Relaxed structures from a DFT study of cyclo[CH2CH2CHCHCH] adsorbed on Al/Rh-terminated RhAl(110)

They can include metastable forms and reference structures, such as a clean host or a free molecule. Learned potentials proposed many of the starting structures, and made any amorphous part.

A slab (Al32C5H7Rh32), relaxed in rev-vdW-DF2 with the first 32 atoms held:
76
Lattice="10.3569 0 0 -3.4523 9.7646 0 0 0 22.5" pbc="T T F"
Rh 0.863 1.221 6
Al 3.452 1.221 6
Rh 6.042 1.221 6
Al 8.631 1.221 6
Al 0 3.662 6
Rh 2.589 3.662 6
Al 5.178 3.662 6
Rh 7.768 3.662 6
Rh -0.863 6.103 6
Al 1.726 6.103 6
Rh 4.315 6.103 6
Al 6.905 6.103 6
Al -1.726 8.544 6
Rh 0.863 8.544 6
Al 3.452 8.544 6
Rh 6.042 8.544 6
Al 0 0 8.114
Rh 2.589 0 8.114
Al 5.178 0 8.114
Rh 7.768 0 8.114
Rh -0.863 2.441 8.114
Al 1.726 2.441 8.114
Rh 4.315 2.441 8.114
Al 6.905 2.441 8.114
Al -1.726 4.882 8.114
Rh 0.863 4.882 8.114
Al 3.452 4.882 8.114
Rh 6.042 4.882 8.114
Rh -2.589 7.324 8.114
Al 0 7.324 8.114
Rh 2.589 7.324 8.114
Al 5.179 7.324 8.114
Rh 0.889 1.206 10.19
Rh 6.033 1.226 10.183
Al 8.622 1.228 10.241
Al -0.001 3.658 10.239
Rh 2.595 3.656 10.183
Rh 7.76 3.668 10.183
Rh -0.894 6.119 10.201
Al 1.734 6.096 10.239
Rh 4.324 6.098 10.181
Al 3.451 8.545 10.236
Rh 6.07 8.524 10.202
Rh 0.844 8.561 10.182
Al 3.457 1.227 10.278
Al 5.177 3.66 10.255
Al 6.901 6.102 10.283
Al -1.726 8.545 10.29
Rh -0.863 2.453 12.245
Rh 0.856 4.868 12.239
Rh 2.599 7.333 12.237
Rh 4.296 9.755 12.239
Al 10.289 0.045 12.331
Rh 4.312 2.445 12.275
Rh 6.034 4.877 12.27
Al 0.065 7.291 12.314
Al 5.169 0.006 12.439
Al 1.725 2.435 12.435
Al 6.91 2.43 12.439
Al 3.438 4.888 12.432
Al 8.624 4.872 12.425
Rh -2.568 7.343 12.449
Al 5.164 7.318 12.412
Rh -0.878 9.722 12.403
C -2.41 8.608 14.432
H 7.006 9.146 14.614
C -1.121 9.299 14.551
H -0.339 6.151 14.75
C -2.293 7.204 14.664
H 0.827 8.246 14.853
H 2.286 0.535 14.993
H 7.208 6.636 15.03
C -0.919 6.935 15.273
C -0.189 8.312 15.278
H -1.052 6.562 16.303
H -0.057 8.659 16.317

A slab (Al32C5H7Rh32), relaxed in rev-vdW-DF2 with the first 32 atoms held:
76
Lattice="10.3569 0 0 -3.4523 9.7646 0 0 0 22.5" pbc="T T F"
Rh 0.863 1.221 6
Al 3.452 1.221 6
Rh 6.042 1.221 6
Al 8.631 1.221 6
Al 0 3.662 6
Rh 2.589 3.662 6
Al 5.178 3.662 6
Rh 7.768 3.662 6
Rh -0.863 6.103 6
Al 1.726 6.103 6
Rh 4.315 6.103 6
Al 6.905 6.103 6
Al -1.726 8.544 6
Rh 0.863 8.544 6
Al 3.452 8.544 6
Rh 6.042 8.544 6
Al 0 0 8.114
Rh 2.589 0 8.114
Al 5.178 0 8.114
Rh 7.768 0 8.114
Rh -0.863 2.441 8.114
Al 1.726 2.441 8.114
Rh 4.315 2.441 8.114
Al 6.905 2.441 8.114
Al -1.726 4.882 8.114
Rh 0.863 4.882 8.114
Al 3.452 4.882 8.114
Rh 6.042 4.882 8.114
Rh -2.589 7.324 8.114
Al 0 7.324 8.114
Rh 2.589 7.324 8.114
Al 5.179 7.324 8.114
Rh 0.856 1.224 10.183
Al 3.444 1.226 10.239
Rh 6.064 1.209 10.182
Rh 2.582 3.668 10.181
Al 5.18 3.66 10.236
Rh 7.776 3.656 10.183
Rh -0.854 6.098 10.183
Rh 4.287 6.123 10.202
Al 6.915 6.097 10.241
Al -1.729 8.542 10.239
Rh 0.889 8.52 10.201
Rh 6.02 8.564 10.19
Al 8.636 1.228 10.277
Al -0.001 3.66 10.255
Al 1.727 6.099 10.284
Al 3.453 8.544 10.29
Rh 4.322 2.454 12.237
Rh 6.04 4.861 12.239
Rh -2.578 7.328 12.245
Rh -0.874 9.753 12.239
Al 5.127 0.051 12.315
Rh -0.858 2.44 12.275
Rh 0.862 4.874 12.27
Al 5.245 7.274 12.33
Al 1.737 2.43 12.432
Al 6.914 2.435 12.438
Al 3.453 4.867 12.412
Al 8.619 4.884 12.439
Al -0.006 7.314 12.426
Rh 2.602 7.351 12.449
Rh 4.281 9.739 12.402
Al 6.9 9.762 12.434
C 3.751 7.927 14.429
H 4.572 7.218 14.611
C 3.975 9.371 14.55
C 2.389 7.569 14.664
H 0.748 9.064 14.748
H 5.789 1.094 14.86
H 2.138 6.573 15.032
H 4.934 9.661 14.99
C 6.188 0.156 15.281
C 1.679 8.776 15.273
H 6.474 0.39 16.321
H 1.368 8.527 16.302

A slab (Al32C5H7Rh32), relaxed in rev-vdW-DF2 with the first 32 atoms held:
76
Lattice="10.3569 0 0 -3.4523 9.7646 0 0 0 22.5" pbc="T T F"
Rh 0.863 1.221 6
Al 3.452 1.221 6
Rh 6.042 1.221 6
Al 8.631 1.221 6
Al 0 3.662 6
Rh 2.589 3.662 6
Al 5.178 3.662 6
Rh 7.768 3.662 6
Rh -0.863 6.103 6
Al 1.726 6.103 6
Rh 4.315 6.103 6
Al 6.905 6.103 6
Al -1.726 8.544 6
Rh 0.863 8.544 6
Al 3.452 8.544 6
Rh 6.042 8.544 6
Al 0 0 8.114
Rh 2.589 0 8.114
Al 5.178 0 8.114
Rh 7.768 0 8.114
Rh -0.863 2.441 8.114
Al 1.726 2.441 8.114
Rh 4.315 2.441 8.114
Al 6.905 2.441 8.114
Al -1.726 4.882 8.114
Rh 0.863 4.882 8.114
Al 3.452 4.882 8.114
Rh 6.042 4.882 8.114
Rh -2.589 7.324 8.114
Al 0 7.324 8.114
Rh 2.589 7.324 8.114
Al 5.179 7.324 8.114
Rh 0.863 1.218 10.177
Rh 6.019 1.234 10.194
Al 8.632 1.219 10.237
Rh 2.627 3.649 10.241
Al -0.004 3.661 10.23
Rh 7.763 3.665 10.179
Rh -0.869 6.111 10.174
Al 1.731 6.099 10.243
Rh 4.315 6.085 10.22
Al 6.911 6.113 10.235
Al -1.727 8.543 10.24
Rh 0.864 8.545 10.181
Al 3.461 8.544 10.235
Rh 6.049 8.544 10.177
Al 3.452 1.213 10.261
Al 5.169 3.658 10.286
Rh 7.778 0.007 12.237
Rh 9.492 2.437 12.247
Rh 0.828 4.887 12.217
Rh 6.093 4.891 12.245
Rh 2.584 7.349 12.239
Rh -0.876 9.742 12.245
Al 1.695 2.436 12.336
Rh -2.583 7.335 12.252
Rh 4.342 2.39 12.413
Al 6.934 2.417 12.39
Al -1.711 4.883 12.419
Al -0.009 7.323 12.423
Al 5.183 7.359 12.383
Al 1.748 9.747 12.395
Al 10.354 0 12.464
Al 3.394 4.938 12.627
H 5.727 5.037 14.206
C 3.457 2.926 14.441
C 4.677 2.23 14.647
H 2.492 2.441 14.629
C 3.618 4.397 14.632
H 4.673 1.176 14.935
C 5.091 4.581 15.037
H 6.702 3.048 15.121
H 2.882 4.849 15.309
C 5.633 3.175 15.358
H 5.219 5.303 15.856
H 5.525 2.975 16.442

A slab (Al32C5H7Rh32), relaxed in rev-vdW-DF2 with the first 32 atoms held:
76
Lattice="10.3569 0 0 -3.4523 9.7646 0 0 0 22.5" pbc="T T F"
Rh 0.863 1.221 6
Al 3.452 1.221 6
Rh 6.042 1.221 6
Al 8.631 1.221 6
Al 0 3.662 6
Rh 2.589 3.662 6
Al 5.178 3.662 6
Rh 7.768 3.662 6
Rh -0.863 6.103 6
Al 1.726 6.103 6
Rh 4.315 6.103 6
Al 6.905 6.103 6
Al -1.726 8.544 6
Rh 0.863 8.544 6
Al 3.452 8.544 6
Rh 6.042 8.544 6
Al 0 0 8.114
Rh 2.589 0 8.114
Al 5.178 0 8.114
Rh 7.768 0 8.114
Rh -0.863 2.441 8.114
Al 1.726 2.441 8.114
Rh 4.315 2.441 8.114
Al 6.905 2.441 8.114
Al -1.726 4.882 8.114
Rh 0.863 4.882 8.114
Al 3.452 4.882 8.114
Rh 6.042 4.882 8.114
Rh -2.589 7.324 8.114
Al 0 7.324 8.114
Rh 2.589 7.324 8.114
Al 5.179 7.324 8.114
Rh 0.869 1.216 10.182
Rh 6.026 1.247 10.21
Al 8.634 1.218 10.24
Rh 2.604 3.647 10.179
Al 0.005 3.664 10.236
Rh 7.757 3.66 10.218
Rh -0.868 6.111 10.179
Al 1.72 6.106 10.239
Rh 4.325 6.1 10.191
Al -1.728 8.542 10.248
Rh 0.861 8.548 10.183
Al 3.45 8.547 10.235
Rh 6.047 8.537 10.182
Al 3.444 1.213 10.263
Al 5.182 3.662 10.263
Al 6.904 6.099 10.265
Rh -0.83 2.441 12.237
Rh 0.857 4.886 12.241
Rh 2.582 7.334 12.247
Rh 4.326 9.752 12.228
Rh 5.999 4.87 12.304
Rh -2.587 7.329 12.262
Rh -0.872 9.749 12.263
Al 5.175 0.005 12.378
Al 1.73 2.446 12.43
Rh 4.298 2.467 12.356
Al -1.708 4.902 12.378
Al 3.39 4.916 12.351
Al 5.176 7.332 12.432
Al -3.45 9.763 12.427
Al 6.976 2.397 12.526
Al 0.003 7.319 12.455
H 5.902 4.543 14.359
C 5.829 3.426 14.451
C 4.566 2.73 14.556
C 6.92 2.6 14.803
H 3.704 3.346 14.836
H 6.702 0.417 14.979
H 7.905 3.01 15.027
H 4.306 0.608 15.15
C 6.383 1.344 15.482
C 4.835 1.518 15.463
H 6.77 1.282 16.513
H 4.472 1.761 16.477

A slab (Al32C5H7Rh32), relaxed in rev-vdW-DF2 with the first 32 atoms held:
76
Lattice="10.3569 0 0 -3.4523 9.7646 0 0 0 22.5" pbc="T T F"
Rh 0.863 1.221 6
Al 3.452 1.221 6
Rh 6.042 1.221 6
Al 8.631 1.221 6
Al 0 3.662 6
Rh 2.589 3.662 6
Al 5.178 3.662 6
Rh 7.768 3.662 6
Rh -0.863 6.103 6
Al 1.726 6.103 6
Rh 4.315 6.103 6
Al 6.905 6.103 6
Al -1.726 8.544 6
Rh 0.863 8.544 6
Al 3.452 8.544 6
Rh 6.042 8.544 6
Al 0 0 8.114
Rh 2.589 0 8.114
Al 5.178 0 8.114
Rh 7.768 0 8.114
Rh -0.863 2.441 8.114
Al 1.726 2.441 8.114
Rh 4.315 2.441 8.114
Al 6.905 2.441 8.114
Al -1.726 4.882 8.114
Rh 0.863 4.882 8.114
Al 3.452 4.882 8.114
Rh 6.042 4.882 8.114
Rh -2.589 7.324 8.114
Al 0 7.324 8.114
Rh 2.589 7.324 8.114
Al 5.179 7.324 8.114
Rh 0.844 1.239 10.188
Al 3.452 1.219 10.245
Rh 6.049 1.218 10.192
Rh 7.787 3.646 10.197
Rh 2.59 3.659 10.19
Al 5.18 3.661 10.244
Rh -0.86 6.104 10.182
Al 1.726 6.101 10.248
Rh 4.31 6.106 10.181
Al 6.904 6.104 10.238
Al -1.726 8.548 10.242
Rh 0.865 8.541 10.183
Al 3.447 8.538 10.245
Rh 6.035 8.548 10.184
Al 8.63 1.224 10.281
Al 0.003 3.663 10.274
Rh 6.042 4.887 12.234
Rh -2.59 7.329 12.248
Rh -0.866 9.764 12.244
Rh 4.322 2.437 12.255
Rh 0.874 4.892 12.261
Rh 2.585 7.316 12.255
Rh 4.307 9.745 12.271
Al 0.012 0.003 12.394
Al 1.732 2.43 12.418
Rh 9.491 2.437 12.401
Al -1.725 4.901 12.369
Al 3.459 4.882 12.431
Al -0.001 7.329 12.443
Al 5.182 7.31 12.416
Al 1.708 9.759 12.411
Al 6.898 2.456 12.469
H 7.641 0.199 14.326
C 9.377 2.462 14.657
H 10.037 0.325 14.942
H -0.133 3.109 14.91
C 8.056 2.996 15.009
H 7.801 4.058 14.966
C 7.883 0.698 15.349
C 9.362 1.091 15.354
C 7.196 2.015 15.419
H 6.15 2.16 15.689
H 4.128 9.715 16.093
H 9.664 1.253 16.409
